Relaxed structures from a DFT study of Cl at the Σ7 (321)[-111] symmetric tilt grain boundary in bcc Mo

They can include metastable forms and reference structures, such as a clean host or a free molecule. Learned potentials proposed many of the starting structures, and made any amorphous part.

A periodic cell (ClMo149), relaxed in r2SCAN with the first 20 atoms held:
150
Lattice="7.2764 6.8065 0 -6.3669 6.8065 0 0 0 25.7458" pbc="T T T"
Mo -0.894 1.156 0.536
Mo -4.533 7.961 0.536
Mo -1.804 7.962 0.536
Mo 0.925 7.962 0.536
Mo 3.654 7.962 0.536
Mo -1.869 3.673 0.943
Mo 0.859 3.672 0.943
Mo 3.588 3.673 0.943
Mo -0.05 10.479 0.943
Mo 2.678 10.479 0.943
Mo 0.036 1.312 23.963
Mo -3.602 8.119 23.963
Mo -0.873 8.119 23.963
Mo 1.855 8.119 23.963
Mo 4.584 8.119 23.963
Mo -2.767 5.698 24.999
Mo -0.039 5.698 24.999
Mo 2.69 5.698 24.999
Mo 5.419 5.698 24.999
Mo 1.78 12.504 24.999
Mo -5.474 5.999 2.043
Mo -2.743 5.994 2.035
Mo -0.019 5.996 2.041
Mo 2.712 5.996 2.039
Mo 5.442 5.998 2.041
Mo -0.021 1.685 2.894
Mo -3.657 8.491 2.893
Mo -0.932 8.488 2.893
Mo 1.798 8.488 2.892
Mo 4.527 8.49 2.893
Mo -3.649 4.069 3.629
Mo -0.921 4.069 3.633
Mo 1.807 4.069 3.631
Mo -1.831 10.875 3.628
Mo 0.897 10.874 3.63
Mo -4.578 6.5 4.526
Mo -1.854 6.501 4.535
Mo 0.881 6.5 4.529
Mo 3.607 6.502 4.529
Mo 6.336 6.503 4.531
Mo -1.849 2.135 5.365
Mo 0.882 2.127 5.367
Mo -2.761 8.94 5.369
Mo -0.027 8.943 5.359
Mo 2.701 8.942 5.362
Mo -0.02 4.55 6.186
Mo -2.747 4.554 6.19
Mo 2.708 4.552 6.183
Mo -0.929 11.36 6.18
Mo 1.802 11.364 6.18
Mo -0.022 0.194 7.042
Mo -0.924 6.989 7.032
Mo 1.795 6.993 7.04
Mo 4.525 6.997 7.039
Mo -3.655 6.994 7.058
Mo -0.937 2.616 7.917
Mo 1.785 2.623 7.921
Mo -1.839 9.413 7.896
Mo 0.89 9.416 7.891
Mo 3.614 9.418 7.904
Mo -4.574 5.011 8.691
Mo -1.837 5.02 8.699
Mo 0.891 5.022 8.694
Mo 3.623 5.029 8.683
Mo -0.016 11.836 8.675
Mo -2.756 7.459 9.514
Mo -0.015 7.459 9.541
Mo 2.715 7.487 9.547
Mo -5.482 7.476 9.561
Mo 5.436 7.487 9.567
Mo -0.872 9.855 10.412
Mo -2.747 3.045 10.525
Mo -0.033 3.088 10.518
Mo 2.683 3.094 10.456
Mo 1.804 9.864 10.498
Mo -3.7 5.445 11.08
Mo -0.979 5.489 11.087
Mo 1.771 5.481 11.093
Mo 4.503 5.488 11.08
Mo 0.847 12.26 11.081
Mo -0.87 1.12 12.124
Mo -4.606 7.857 12.092
Mo 0.966 7.924 12.118
Mo 3.602 7.909 12.123
Cl -2.138 8.705 12.148
Mo -2.733 5.659 13.406
Mo -0.004 5.667 13.396
Mo 2.715 5.666 13.437
Mo 5.456 5.715 13.4
Mo 1.809 12.518 13.4
Mo -1.784 3.18 13.803
Mo 2.764 9.992 13.824
Mo 0.899 3.172 13.868
Mo 0.119 10.032 13.917
Mo -2.757 10.078 14.029
Mo -4.533 7.631 14.928
Mo -1.787 7.634 14.916
Mo 0.924 7.647 14.915
Mo 3.655 7.646 14.927
Mo 6.376 7.636 14.929
Mo -3.614 5.14 15.751
Mo -0.891 5.149 15.773
Mo 1.815 5.163 15.799
Mo 4.559 5.154 15.791
Mo 0.926 11.941 15.771
Mo 0.003 2.754 16.517
Mo 2.73 2.763 16.527
Mo -0.898 9.557 16.541
Mo 1.834 9.559 16.534
Mo 4.554 9.565 16.518
Mo -5.432 7.121 17.422
Mo -2.706 7.123 17.397
Mo 0.021 7.13 17.414
Mo 2.753 7.128 17.423
Mo 5.486 7.125 17.423
Mo -1.799 4.678 18.247
Mo 0.925 4.678 18.263
Mo 3.654 4.681 18.262
Mo 0.021 11.482 18.254
Mo 2.754 11.486 18.254
Mo 1.826 2.248 19.077
Mo -0.901 2.254 19.073
Mo -1.813 9.062 19.073
Mo 0.922 9.063 19.078
Mo 3.651 9.064 19.076
Mo -3.622 6.614 19.932
Mo -0.9 6.617 19.926
Mo 1.83 6.619 19.93
Mo 4.563 6.616 19.932
Mo 0.924 13.421 19.933
Mo -2.713 4.186 20.798
Mo 0.013 4.187 20.799
Mo 2.743 4.185 20.801
Mo -0.895 10.99 20.801
Mo 1.834 10.991 20.795
Mo 0.915 1.773 21.575
Mo -2.723 8.579 21.58
Mo 0.006 8.581 21.579
Mo 2.735 8.58 21.578
Mo 5.464 8.581 21.577
Mo -4.543 6.107 22.438
Mo -1.816 6.107 22.439
Mo 0.909 6.108 22.438
Mo 3.639 6.108 22.44
Mo 6.37 6.107 22.44
Mo -0.915 3.729 23.409
Mo 1.813 3.73 23.41
Mo -1.824 10.536 23.411
Mo 0.905 10.537 23.413
Mo 3.632 10.536 23.408

A slab (ClMo150), relaxed in r2SCAN with the first 20 atoms held:
151
Lattice="7.2764 6.8065 0 -6.3669 6.8065 0 0 0 37.22" pbc="T T F"
Mo 0.014 1.483 17.141
Mo -3.624 8.29 17.141
Mo -0.895 8.29 17.141
Mo 1.833 8.29 17.141
Mo 4.562 8.29 17.141
Mo -2.746 5.765 18.059
Mo -0.018 5.765 18.059
Mo 2.711 5.765 18.059
Mo 5.44 5.765 18.059
Mo 1.801 12.571 18.059
Mo -0.871 1.008 19.441
Mo -4.51 7.814 19.441
Mo -1.781 7.814 19.441
Mo 0.948 7.814 19.441
Mo 3.676 7.814 19.441
Mo -1.858 3.556 19.504
Mo 0.871 3.555 19.504
Mo 3.599 3.556 19.504
Mo -0.039 10.362 19.504
Mo 2.69 10.362 19.504
Mo -2.734 5.775 6.503
Mo -0.006 5.775 6.503
Mo 2.723 5.775 6.503
Mo 5.452 5.775 6.503
Mo 1.814 12.582 6.503
Mo -1.852 3.376 7.245
Mo 0.876 3.376 7.245
Mo 3.605 3.376 7.245
Mo -0.033 10.182 7.245
Mo 2.696 10.182 7.245
Mo -4.536 7.758 7.955
Mo -1.808 7.758 7.955
Mo 0.921 7.758 7.955
Mo 3.65 7.758 7.955
Mo 6.378 7.758 7.955
Mo -3.6 5.329 8.82
Mo -0.871 5.329 8.82
Mo 1.857 5.329 8.82
Mo 4.586 5.329 8.82
Mo 0.948 12.136 8.82
Mo -2.687 2.898 9.653
Mo 0.042 2.898 9.653
Mo 2.771 2.898 9.653
Mo -0.867 9.704 9.653
Mo 1.861 9.705 9.653
Mo -5.423 7.271 10.501
Mo -2.694 7.271 10.501
Mo 0.034 7.271 10.501
Mo 2.763 7.271 10.501
Mo 5.492 7.271 10.501
Mo -1.806 4.832 11.369
Mo 0.922 4.832 11.369
Mo 3.651 4.832 11.369
Mo 0.013 11.639 11.369
Mo 2.741 11.639 11.369
Mo -0.898 2.403 12.2
Mo 1.831 2.403 12.2
Mo -1.808 9.209 12.2
Mo 0.921 9.209 12.2
Mo 3.65 9.209 12.2
Mo -3.63 6.78 13.039
Mo -0.901 6.78 13.039
Mo 1.828 6.78 13.039
Mo 4.556 6.78 13.039
Mo 0.918 13.587 13.039
Mo -2.714 4.348 13.892
Mo 0.015 4.348 13.891
Mo 2.744 4.348 13.892
Mo -0.895 11.155 13.892
Mo 1.834 11.154 13.891
Mo 0.92 1.928 14.705
Mo -2.718 8.735 14.705
Mo 0.011 8.735 14.705
Mo 2.74 8.735 14.705
Mo 5.468 8.734 14.705
Mo -4.545 6.285 15.542
Mo -1.817 6.285 15.542
Mo 0.912 6.285 15.543
Mo 3.64 6.285 15.543
Mo 6.369 6.285 15.542
Mo -0.895 3.864 16.473
Mo 1.834 3.864 16.474
Mo -1.804 10.671 16.473
Mo 0.925 10.671 16.473
Mo 3.653 10.671 16.473
Mo -2.745 5.81 20.866
Mo -0.017 5.81 20.867
Mo 2.712 5.811 20.87
Mo 5.442 5.808 20.863
Mo 1.801 12.616 20.868
Mo 0.009 1.53 21.752
Mo -3.629 8.336 21.753
Mo -0.9 8.336 21.753
Mo 1.829 8.337 21.751
Mo 4.558 8.337 21.751
Mo -3.623 3.905 22.439
Mo -0.894 3.905 22.439
Mo 1.833 3.902 22.438
Mo -1.805 10.71 22.44
Mo 0.925 10.711 22.438
Mo -4.555 6.33 23.365
Mo -1.827 6.331 23.366
Mo 0.901 6.33 23.366
Mo 3.628 6.328 23.359
Mo 6.356 6.331 23.367
Mo -1.823 1.969 24.189
Mo 0.905 1.97 24.191
Mo -2.735 8.775 24.191
Mo -0.004 8.774 24.191
Mo 2.726 8.775 24.191
Mo -2.727 4.384 25.005
Mo 0.004 4.383 25.006
Mo 2.732 4.383 25.009
Mo -0.908 11.191 25.004
Mo 1.818 11.192 25.005
Mo 0.009 0.008 25.858
Mo -3.639 6.817 25.862
Mo -0.91 6.814 25.857
Mo 1.821 6.814 25.861
Mo 4.555 6.816 25.871
Mo 1.839 2.448 26.731
Mo -0.889 2.451 26.723
Mo -1.797 9.262 26.725
Mo 0.931 9.261 26.723
Mo 3.653 9.266 26.717
Mo -4.513 4.883 27.57
Mo -1.786 4.876 27.563
Mo 0.943 4.877 27.566
Mo 3.667 4.87 27.566
Mo 0.031 11.687 27.571
Mo -5.456 7.315 28.424
Mo -2.705 7.314 28.4
Mo 0.028 7.314 28.401
Mo 2.75 7.313 28.394
Mo 5.448 7.308 28.358
Mo -2.712 2.909 29.263
Mo -0.013 2.906 29.266
Mo 2.728 2.913 29.284
Mo -0.906 9.736 29.27
Mo 1.821 9.732 29.267
Mo -0.954 5.35 29.962
Mo -3.682 5.368 29.97
Mo 1.765 5.36 29.97
Mo 4.511 5.382 29.962
Mo 0.859 12.187 29.951
Mo -1.834 7.747 30.725
Mo 0.893 7.747 30.716
Mo 3.669 7.758 30.72
Mo -4.511 7.748 30.785
Mo 6.31 7.78 30.824
Cl 0.461 1.189 32.805

A slab (ClMo150), relaxed in r2SCAN with the first 20 atoms held:
151
Lattice="7.2764 6.8065 0 -6.3669 6.8065 0 0 0 37.22" pbc="T T F"
Mo 0.014 1.483 17.141
Mo -3.624 8.29 17.141
Mo -0.895 8.29 17.141
Mo 1.833 8.29 17.141
Mo 4.562 8.29 17.141
Mo -2.746 5.765 18.059
Mo -0.018 5.765 18.059
Mo 2.711 5.765 18.059
Mo 5.44 5.765 18.059
Mo 1.801 12.571 18.059
Mo -0.871 1.008 19.441
Mo -4.51 7.814 19.441
Mo -1.781 7.814 19.441
Mo 0.948 7.814 19.441
Mo 3.676 7.814 19.441
Mo -1.858 3.556 19.504
Mo 0.871 3.555 19.504
Mo 3.599 3.556 19.504
Mo -0.039 10.362 19.504
Mo 2.69 10.362 19.504
Mo -2.734 5.774 6.504
Mo -0.005 5.774 6.504
Mo 2.723 5.774 6.504
Mo 5.452 5.774 6.504
Mo 1.814 12.581 6.504
Mo -1.852 3.375 7.246
Mo 0.876 3.375 7.246
Mo 3.605 3.375 7.246
Mo -0.033 10.181 7.246
Mo 2.695 10.181 7.246
Mo -4.536 7.757 7.955
Mo -1.808 7.757 7.955
Mo 0.921 7.757 7.955
Mo 3.65 7.757 7.955
Mo 6.378 7.757 7.955
Mo -3.6 5.328 8.821
Mo -0.872 5.328 8.821
Mo 1.857 5.328 8.821
Mo 4.586 5.328 8.821
Mo 0.948 12.135 8.821
Mo -2.687 2.897 9.653
Mo 0.042 2.897 9.653
Mo 2.771 2.897 9.653
Mo -0.868 9.704 9.653
Mo 1.861 9.704 9.653
Mo -5.423 7.27 10.501
Mo -2.695 7.27 10.501
Mo 0.034 7.27 10.501
Mo 2.763 7.271 10.501
Mo 5.491 7.271 10.501
Mo -1.807 4.832 11.369
Mo 0.922 4.832 11.369
Mo 3.651 4.832 11.369
Mo 0.013 11.638 11.369
Mo 2.741 11.638 11.369
Mo -0.898 2.402 12.2
Mo 1.831 2.402 12.2
Mo -1.808 9.209 12.2
Mo 0.921 9.209 12.2
Mo 3.65 9.209 12.2
Mo -3.63 6.78 13.039
Mo -0.901 6.78 13.039
Mo 1.827 6.78 13.039
Mo 4.556 6.78 13.039
Mo 0.918 13.586 13.039
Mo -2.714 4.348 13.892
Mo 0.015 4.348 13.892
Mo 2.744 4.347 13.892
Mo -0.894 11.154 13.892
Mo 1.834 11.154 13.892
Mo 0.92 1.928 14.705
Mo -2.718 8.734 14.705
Mo 0.011 8.734 14.705
Mo 2.739 8.734 14.705
Mo 5.468 8.734 14.705
Mo -4.546 6.285 15.543
Mo -1.817 6.285 15.543
Mo 0.912 6.285 15.543
Mo 3.641 6.285 15.543
Mo 6.369 6.285 15.543
Mo -0.895 3.864 16.473
Mo 1.834 3.864 16.473
Mo -1.804 10.671 16.474
Mo 0.924 10.671 16.474
Mo 3.653 10.67 16.473
Mo -2.751 5.809 20.864
Mo -0.025 5.811 20.869
Mo 2.705 5.811 20.867
Mo 5.433 5.812 20.868
Mo 1.795 12.618 20.871
Mo 0.001 1.533 21.751
Mo -3.636 8.339 21.751
Mo -0.909 8.339 21.751
Mo 1.821 8.338 21.753
Mo 4.549 8.339 21.753
Mo -3.634 3.906 22.441
Mo -0.904 3.907 22.439
Mo 1.824 3.908 22.44
Mo -1.814 10.714 22.44
Mo 0.913 10.711 22.439
Mo -4.569 6.331 23.359
Mo -1.841 6.333 23.368
Mo 0.892 6.333 23.366
Mo 3.619 6.333 23.366
Mo 6.348 6.333 23.366
Mo -1.835 1.97 24.191
Mo 0.895 1.97 24.192
Mo -2.744 8.777 24.19
Mo -0.016 8.779 24.191
Mo 2.711 8.778 24.191
Mo -2.739 4.387 25.005
Mo -0.013 4.388 25.005
Mo 2.717 4.387 25.005
Mo -0.918 11.192 25.006
Mo 1.81 11.192 25.009
Mo -3.645 6.819 25.871
Mo -0.914 6.817 25.858
Mo 1.805 6.82 25.862
Mo 4.534 6.817 25.857
Mo 7.265 6.817 25.861
Mo -0.902 2.458 26.724
Mo 1.821 2.462 26.718
Mo -1.813 9.26 26.724
Mo 0.916 9.257 26.731
Mo 3.646 9.265 26.725
Mo -4.534 4.873 27.566
Mo -1.802 4.883 27.57
Mo 0.93 4.886 27.57
Mo 3.657 4.878 27.563
Mo 0.019 11.685 27.567
Mo -5.452 7.316 28.394
Mo -2.753 7.31 28.358
Mo -0.014 7.318 28.424
Mo 2.738 7.316 28.4
Mo 5.47 7.316 28.401
Mo -2.741 2.932 29.27
Mo -0.013 2.928 29.267
Mo 2.73 2.911 29.264
Mo -0.937 9.715 29.267
Mo 1.803 9.722 29.285
Mo -3.691 5.385 29.962
Mo -0.976 5.383 29.951
Mo 1.759 5.37 29.971
Mo 4.487 5.353 29.962
Mo 0.84 12.17 29.97
Mo 3.607 7.75 30.725
Mo 6.335 7.75 30.716
Mo -4.533 7.76 30.721
Mo -1.891 7.779 30.825
Mo 0.93 7.75 30.785
Cl -0.465 7.994 32.807

A slab (ClMo150), relaxed in r2SCAN with the first 20 atoms held:
151
Lattice="7.2764 6.8065 0 -6.3669 6.8065 0 0 0 37.22" pbc="T T F"
Mo 0.014 1.483 17.141
Mo -3.624 8.29 17.141
Mo -0.895 8.29 17.141
Mo 1.833 8.29 17.141
Mo 4.562 8.29 17.141
Mo -2.746 5.765 18.059
Mo -0.018 5.765 18.059
Mo 2.711 5.765 18.059
Mo 5.44 5.765 18.059
Mo 1.801 12.571 18.059
Mo -0.871 1.008 19.441
Mo -4.51 7.814 19.441
Mo -1.781 7.814 19.441
Mo 0.948 7.814 19.441
Mo 3.676 7.814 19.441
Mo -1.858 3.556 19.504
Mo 0.871 3.555 19.504
Mo 3.599 3.556 19.504
Mo -0.039 10.362 19.504
Mo 2.69 10.362 19.504
Cl -0.409 3.673 5.056
Mo -2.816 5.828 6.489
Mo -0.004 5.785 6.522
Mo 2.742 5.806 6.508
Mo 5.461 5.773 6.511
Mo 1.811 12.584 6.499
Mo 0.932 3.337 7.192
Mo -1.871 3.371 7.224
Mo 3.607 3.386 7.236
Mo -0.03 10.195 7.241
Mo 2.718 10.192 7.246
Mo -4.526 7.768 7.959
Mo -1.793 7.759 7.952
Mo 0.922 7.794 7.956
Mo 3.649 7.756 7.958
Mo 6.376 7.751 7.982
Mo -3.597 5.332 8.818
Mo -0.866 5.322 8.816
Mo 1.85 5.328 8.806
Mo 4.585 5.325 8.829
Mo 0.949 12.134 8.828
Mo 0.039 2.898 9.642
Mo 2.766 2.901 9.649
Mo -2.697 2.895 9.669
Mo -0.869 9.708 9.657
Mo 1.865 9.706 9.656
Mo -5.42 7.275 10.507
Mo -2.691 7.27 10.503
Mo 0.035 7.271 10.497
Mo 2.762 7.271 10.502
Mo 5.49 7.271 10.5
Mo -1.807 4.829 11.364
Mo 0.919 4.828 11.363
Mo 3.648 4.833 11.368
Mo 0.015 11.638 11.371
Mo 2.741 11.64 11.371
Mo -0.896 2.402 12.203
Mo 1.831 2.404 12.199
Mo -1.806 9.208 12.198
Mo 0.922 9.207 12.201
Mo 3.652 9.208 12.197
Mo -3.626 6.78 13.04
Mo -0.898 6.779 13.039
Mo 1.826 6.778 13.038
Mo 4.556 6.778 13.04
Mo 0.918 13.588 13.039
Mo -2.713 4.347 13.891
Mo 0.015 4.347 13.89
Mo 2.743 4.347 13.891
Mo -0.895 11.153 13.891
Mo 1.835 11.154 13.892
Mo 0.921 1.927 14.705
Mo -2.718 8.733 14.704
Mo 0.01 8.734 14.705
Mo 2.739 8.733 14.706
Mo 5.468 8.734 14.703
Mo -4.545 6.285 15.542
Mo -1.817 6.284 15.543
Mo 0.912 6.285 15.543
Mo 3.64 6.284 15.542
Mo 6.369 6.284 15.544
Mo -0.895 3.864 16.474
Mo 1.834 3.864 16.472
Mo -1.804 10.67 16.473
Mo 0.924 10.67 16.475
Mo 3.653 10.67 16.474
Mo -2.751 5.811 20.867
Mo -0.022 5.811 20.866
Mo 2.707 5.81 20.867
Mo 5.435 5.811 20.867
Mo 1.797 12.617 20.867
Mo 0.004 1.532 21.752
Mo -3.635 8.338 21.752
Mo -0.906 8.339 21.752
Mo 1.823 8.338 21.752
Mo 4.551 8.339 21.752
Mo -3.63 3.908 22.44
Mo -0.902 3.908 22.44
Mo 1.827 3.908 22.44
Mo -1.811 10.714 22.44
Mo 0.918 10.714 22.44
Mo -4.564 6.333 23.366
Mo -1.835 6.333 23.366
Mo 0.893 6.333 23.366
Mo 3.622 6.333 23.366
Mo 6.351 6.333 23.366
Mo -1.833 1.972 24.19
Mo 0.896 1.972 24.19
Mo -2.742 8.779 24.19
Mo -0.013 8.779 24.19
Mo 2.715 8.779 24.19
Mo -2.736 4.387 25.006
Mo -0.007 4.387 25.006
Mo 2.721 4.387 25.006
Mo -0.917 11.194 25.006
Mo 1.812 11.194 25.006
Mo -0.01 0.013 25.859
Mo -3.648 6.819 25.859
Mo -0.919 6.819 25.859
Mo 1.809 6.819 25.859
Mo 4.538 6.819 25.859
Mo -0.898 2.455 26.721
Mo 1.831 2.455 26.722
Mo -1.808 9.262 26.721
Mo 0.921 9.262 26.721
Mo 3.65 9.262 26.722
Mo -4.527 4.881 27.568
Mo -1.799 4.881 27.568
Mo 0.93 4.881 27.568
Mo 3.659 4.881 27.568
Mo 0.021 11.687 27.568
Mo -5.443 7.316 28.402
Mo -2.714 7.316 28.402
Mo 0.014 7.316 28.402
Mo 2.743 7.316 28.402
Mo 5.472 7.316 28.402
Mo -2.738 2.936 29.27
Mo -0.009 2.936 29.27
Mo 2.72 2.936 29.27
Mo -0.919 9.742 29.27
Mo 1.81 9.742 29.27
Mo -3.698 5.361 29.975
Mo -0.969 5.361 29.975
Mo 1.759 5.361 29.975
Mo 4.488 5.361 29.975
Mo 0.85 12.167 29.975
Mo -4.579 7.759 30.719
Mo -1.85 7.759 30.719
Mo 0.878 7.759 30.719
Mo 3.607 7.759 30.719
Mo 6.336 7.759 30.719

A slab (ClMo150), relaxed in r2SCAN with the first 20 atoms held:
151
Lattice="7.2764 6.8065 0 -6.3669 6.8065 0 0 0 37.22" pbc="T T F"
Mo 0.014 1.483 17.141
Mo -3.624 8.29 17.141
Mo -0.895 8.29 17.141
Mo 1.833 8.29 17.141
Mo 4.562 8.29 17.141
Mo -2.746 5.765 18.059
Mo -0.018 5.765 18.059
Mo 2.711 5.765 18.059
Mo 5.44 5.765 18.059
Mo 1.801 12.571 18.059
Mo -0.871 1.008 19.441
Mo -4.51 7.814 19.441
Mo -1.781 7.814 19.441
Mo 0.948 7.814 19.441
Mo 3.676 7.814 19.441
Mo -1.858 3.556 19.504
Mo 0.871 3.555 19.504
Mo 3.599 3.556 19.504
Mo -0.039 10.362 19.504
Mo 2.69 10.362 19.504
Mo -2.734 5.775 6.503
Mo -0.005 5.775 6.503
Mo 2.724 5.775 6.503
Mo 5.452 5.775 6.503
Mo 1.814 12.581 6.503
Mo -1.852 3.375 7.245
Mo 0.877 3.375 7.245
Mo 3.605 3.375 7.245
Mo -0.033 10.182 7.245
Mo 2.696 10.182 7.245
Mo -4.537 7.758 7.954
Mo -1.808 7.758 7.954
Mo 0.921 7.758 7.954
Mo 3.65 7.758 7.954
Mo 6.378 7.758 7.954
Mo -3.6 5.329 8.82
Mo -0.872 5.329 8.82
Mo 1.857 5.329 8.82
Mo 4.586 5.329 8.82
Mo 0.948 12.135 8.82
Mo -2.687 2.898 9.653
Mo 0.042 2.898 9.653
Mo 2.771 2.898 9.653
Mo -0.868 9.704 9.653
Mo 1.861 9.704 9.653
Mo -5.423 7.271 10.5
Mo -2.695 7.271 10.5
Mo 0.034 7.271 10.5
Mo 2.763 7.271 10.5
Mo 5.491 7.271 10.5
Mo -1.807 4.832 11.369
Mo 0.922 4.832 11.369
Mo 3.651 4.832 11.369
Mo 0.013 11.639 11.369
Mo 2.741 11.639 11.369
Mo -0.898 2.402 12.2
Mo 1.83 2.402 12.2
Mo -1.808 9.209 12.2
Mo 0.921 9.209 12.2
Mo 3.649 9.209 12.2
Mo -3.63 6.78 13.039
Mo -0.901 6.78 13.039
Mo 1.828 6.78 13.039
Mo 4.556 6.78 13.039
Mo 0.918 13.586 13.039
Mo -2.714 4.348 13.891
Mo 0.015 4.348 13.891
Mo 2.744 4.348 13.891
Mo -0.895 11.154 13.891
Mo 1.834 11.154 13.891
Mo 0.92 1.928 14.704
Mo -2.718 8.734 14.704
Mo 0.011 8.734 14.704
Mo 2.74 8.734 14.705
Mo 5.468 8.734 14.705
Mo -4.545 6.285 15.542
Mo -1.817 6.285 15.542
Mo 0.912 6.285 15.543
Mo 3.64 6.285 15.542
Mo 6.369 6.285 15.542
Mo -0.895 3.864 16.474
Mo 1.834 3.864 16.473
Mo -1.804 10.671 16.473
Mo 0.925 10.671 16.473
Mo 3.653 10.67 16.473
Mo -2.748 5.809 20.865
Mo -0.018 5.809 20.867
Mo 2.71 5.808 20.865
Mo 5.438 5.809 20.865
Mo 1.799 12.617 20.868
Mo 0.008 1.53 21.753
Mo -3.63 8.336 21.752
Mo -0.903 8.334 21.752
Mo 1.826 8.335 21.753
Mo 4.554 8.335 21.751
Mo -3.627 3.904 22.437
Mo -0.899 3.904 22.441
Mo 1.831 3.905 22.442
Mo -1.807 10.71 22.439
Mo 0.921 10.711 22.437
Mo -4.559 6.33 23.367
Mo -1.83 6.329 23.366
Mo 0.898 6.328 23.365
Mo 3.626 6.329 23.365
Mo 6.354 6.33 23.366
Mo -1.828 1.97 24.189
Mo 0.903 1.968 24.189
Mo -2.736 8.775 24.193
Mo -0.009 8.773 24.189
Mo 2.718 8.775 24.189
Mo -2.731 4.383 25.006
Mo -0.002 4.383 25.012
Mo 2.726 4.382 25.009
Mo -0.908 11.191 25.003
Mo 1.816 11.191 25.002
Mo -0.005 0.015 25.859
Mo -3.642 6.817 25.861
Mo -0.913 6.812 25.864
Mo 1.815 6.814 25.86
Mo 4.544 6.818 25.861
Mo 1.833 2.449 26.728
Mo -0.89 2.451 26.714
Mo -1.799 9.258 26.723
Mo 0.927 9.259 26.72
Mo 3.653 9.265 26.718
Mo -4.529 4.887 27.557
Mo -1.786 4.879 27.58
Mo 0.93 4.878 27.579
Mo 3.674 4.874 27.557
Mo 0.028 11.688 27.569
Mo -5.442 7.314 28.417
Mo -2.693 7.298 28.4
Mo 0.021 7.317 28.408
Mo 2.742 7.298 28.398
Mo 5.479 7.318 28.399
Mo 4.51 9.725 29.208
Mo 0.02 2.942 29.266
Mo 2.755 2.92 29.263
Mo -0.909 9.746 29.274
Mo 1.807 9.738 29.269
Mo 1.814 5.385 29.943
Mo -3.699 5.355 29.97
Mo 4.534 5.363 29.978
Mo 0.841 12.176 29.986
Mo -1.001 5.336 30.064
Mo -4.522 7.723 30.712
Mo -1.82 7.736 30.725
Mo 0.893 7.771 30.722
Mo 3.621 7.773 30.71
Mo 6.28 7.812 30.758
Cl -0.448 3.382 31.791
